Relaxed structures: Immm RbO(001) on I-42d CuGaS2(110)

3 cells of RbO(001) on 2 of CuGaS2(110), with [110] along [1-10]; the film is strained by +4.0% and +2.1% in the plane and −1.7% along its normal. The learned potential PET-MAD placed the film on the substrate, for up to three pairs of terminations. DFT then relaxed up to 6 Å on each side of the interface, with the rest of the substrate held and the rest of the film rigid, and the same atoms of each slab alone.

The interface (24 Cu, 24 Ga, 36 O, 36 Rb and 48 S atoms), relaxed in r2SCAN+rVV10:
168
Lattice="4.3727 6.0972 0 -8.5019 6.0972 0 0 0 57.6" pbc="T T F"
S -3.189 2.337 6.839
S -5.254 8.434 6.839
S -7.486 5.406 7.163
S -1.048 5.406 7.163
Cu -1.369 3.237 7.692
Ga -5.573 6.471 7.684
Ga 0.864 6.471 7.684
Cu -3.434 9.334 7.692
Cu -6.149 8.968 8.86
Cu 0.289 8.968 8.86
S -4.242 5.25 9.038
S 2.195 5.25 9.038
Ga -2.126 6.092 9.036
Ga 4.312 6.092 9.036
S 0.088 2.283 9.071
S -1.976 8.38 9.071
S -3.174 2.287 10.904
Ga -1.013 3.061 10.915
S -7.455 5.346 10.922
S -1.018 5.346 10.922
Cu -5.294 6.093 10.9
Cu 1.143 6.093 10.9
S -5.239 8.384 10.904
Ga -3.078 9.158 10.915
Cu 0 0 12.791
S 0.029 2.285 12.792
Ga -4.251 3.049 12.791
Ga 2.186 3.049 12.791
S -4.22 5.337 12.789
S 2.218 5.337 12.789
Cu -2.065 6.097 12.791
S -2.035 8.382 12.792
S -3.187 2.288 14.668
Cu -1.032 3.049 14.666
S -1.003 5.334 14.665
Ga -5.283 6.097 14.666
Ga 1.154 6.097 14.666
S -5.252 8.385 14.668
Cu -3.097 9.146 14.666
S -3.067 11.431 14.665
Ga 0 0 16.542
S 0.031 2.288 16.54
Cu -4.251 3.049 16.542
Cu 2.186 3.049 16.542
S -4.221 5.334 16.544
S 2.216 5.334 16.544
Ga -2.065 6.097 16.542
S -2.033 8.385 16.54
Ga -1.032 3.049 18.418
S -7.438 5.337 18.42
S -1.001 5.337 18.42
Cu -5.283 6.097 18.418
Cu 1.154 6.097 18.418
S -5.254 8.382 18.416
S 1.183 8.382 18.416
Ga -3.097 9.146 18.418
Cu 0 0 20.294
S 0.029 2.285 20.296
Ga -4.251 3.049 20.294
Ga 2.186 3.049 20.294
S -4.22 5.337 20.292
S 2.218 5.337 20.292
Cu -2.065 6.097 20.294
S -2.035 8.382 20.296
S -3.187 2.288 22.171
Cu -1.032 3.049 22.17
S -1.003 5.334 22.168
Ga -5.283 6.097 22.17
Ga 1.154 6.097 22.17
S -5.252 8.385 22.171
Cu -3.097 9.146 22.17
S -3.067 11.431 22.168
S 0.019 2.298 24.027
Ga -8.478 6.115 24.041
Ga -2.052 6.118 24.033
S -2.05 8.397 24.038
S -4.202 5.321 24.053
S 2.243 5.331 24.054
Cu -6.321 9.13 24.116
Cu 0.109 9.126 24.081
Ga -1.123 3.017 25.897
S -0.969 5.319 25.89
S -5.244 8.209 25.939
S 1.163 8.223 25.922
Ga -3.168 9.105 25.926
S -3.037 11.405 25.912
Cu -5.104 5.853 26.135
Cu 1.34 5.85 26.14
Ga 1.788 3.521 26.989
Ga -4.58 3.519 27.078
Cu 3.979 6.231 27.302
Cu -2.388 6.319 27.282
S -0.027 2.311 27.74
S -2.05 8.479 27.818
S 2.216 5.33 28.236
S -4.15 5.384 28.182
Rb -6.506 4.808 30.577
Rb -0.541 6.808 30.587
Rb 0.957 2.921 30.746
O -1.989 8.638 32.231
O -0.611 9.13 32.19
O -0.575 4.621 32.317
O -7.718 6.661 32.295
O -6.317 7.088 32.303
O 0.806 5.122 32.374
Rb -2.788 3.829 33.702
Rb -4.148 7.879 33.729
Rb 2.985 5.882 33.754
Rb -6.323 4.815 33.896
Rb -0.605 6.91 33.926
Rb 0.786 2.81 33.974
O -1.386 2.051 35.564
O -4.171 5.613 35.559
O -2.763 6.098 35.551
O 1.577 7.665 35.572
O -5.53 9.686 35.564
O -4.119 10.167 35.563
Rb -2.769 3.833 37.22
Rb 2.98 5.865 37.22
Rb -4.146 7.898 37.22
Rb 0.797 2.816 37.303
Rb -6.329 4.849 37.303
Rb -0.58 6.881 37.303
O -0.597 4.583 38.985
O 0.817 5.123 38.989
O -7.723 6.615 38.985
O -6.308 7.155 38.989
O -1.974 8.648 38.985
O -0.559 9.188 38.989
Rb 0.794 2.817 40.674
Rb -6.332 4.849 40.674
Rb -0.583 6.881 40.674
Rb -2.766 3.833 40.756
Rb 2.983 5.865 40.756
Rb -4.142 7.897 40.756
O -1.369 2.074 42.443
O -4.16 5.599 42.439
O -2.745 6.139 42.443
O 1.589 7.631 42.439
O -5.536 9.664 42.439
O -4.122 10.204 42.443
Rb -2.769 3.833 44.127
Rb 2.98 5.865 44.127
Rb -4.146 7.897 44.127
Rb 0.797 2.816 44.21
Rb -6.329 4.849 44.21
Rb -0.58 6.881 44.21
O -0.609 4.602 45.874
O 0.818 5.091 45.884
O -7.735 6.635 45.874
O -6.307 7.123 45.884
O -1.986 8.667 45.874
O -0.558 9.155 45.884
Rb -2.771 3.827 47.534
Rb 2.978 5.859 47.534
Rb -4.147 7.892 47.534
Rb 0.789 2.811 47.656
Rb -6.336 4.844 47.656
Rb -0.587 6.876 47.656
O -1.368 2.042 49.232
O -4.175 5.618 49.22
O -2.745 6.107 49.232
O 1.574 7.65 49.22
O -5.551 9.682 49.22
O -4.121 10.172 49.232
Rb -2.779 3.832 50.771
Rb 2.97 5.864 50.771
Rb -4.155 7.897 50.771

The strained slab of Immm RbO(001) alone (36 O and 36 Rb atoms), relaxed in r2SCAN+rVV10:
72
Lattice="4.3727 6.0972 0 -8.5019 6.0972 0 0 0 33.6" pbc="T T F"
Rb 0.805 2.832 6.791
Rb -6.32 4.865 6.791
Rb -0.571 6.897 6.791
O -0.592 4.622 8.274
O 0.832 5.107 8.27
O -7.718 6.654 8.274
O -6.293 7.139 8.27
O -1.969 8.687 8.274
O -0.544 9.172 8.27
Rb -2.753 3.845 9.837
Rb 2.996 5.878 9.837
Rb -4.13 7.91 9.837
Rb 0.81 2.831 10.015
Rb -6.316 4.864 10.015
Rb -0.567 6.896 10.015
O -1.353 2.057 11.627
O -4.149 5.634 11.63
O -2.729 6.122 11.627
O 1.6 7.666 11.63
O -5.526 9.699 11.63
O -4.106 10.186 11.627
Rb -2.751 3.845 13.306
Rb 2.998 5.877 13.306
Rb -4.127 7.91 13.306
Rb 0.815 2.829 13.389
Rb -6.31 4.861 13.389
Rb -0.561 6.894 13.389
O -0.579 4.595 15.072
O 0.836 5.135 15.076
O -7.704 6.627 15.072
O -6.29 7.168 15.076
O -1.955 8.66 15.072
O -0.541 9.2 15.076
Rb 0.812 2.829 16.76
Rb -2.748 3.845 16.843
Rb -6.314 4.861 16.76
Rb 3.001 5.877 16.843
Rb -0.565 6.894 16.76
Rb -4.124 7.91 16.843
O -1.351 2.086 18.529
O -4.142 5.611 18.525
O -2.727 6.151 18.529
O 1.607 7.644 18.525
O -5.518 9.676 18.525
O -4.104 10.216 18.529
Rb -2.751 3.845 20.213
Rb 2.998 5.877 20.213
Rb -4.127 7.91 20.213
Rb 0.815 2.829 20.296
Rb -6.31 4.861 20.296
Rb -0.561 6.894 20.296
O -0.591 4.614 21.96
O 0.836 5.103 21.97
O -7.717 6.647 21.96
O -6.289 7.135 21.97
O -1.968 8.679 21.96
O -0.54 9.168 21.97
Rb -2.752 3.839 23.62
Rb 2.997 5.872 23.62
Rb -4.129 7.904 23.62
Rb 0.808 2.823 23.742
Rb -6.318 4.856 23.742
Rb -0.569 6.888 23.742
O -1.35 2.055 25.318
O -4.157 5.63 25.306
O -2.726 6.12 25.318
O 1.592 7.662 25.306
O -5.533 9.695 25.306
O -4.103 10.184 25.318
Rb -2.76 3.844 26.858
Rb 2.989 5.876 26.858
Rb -4.137 7.909 26.858
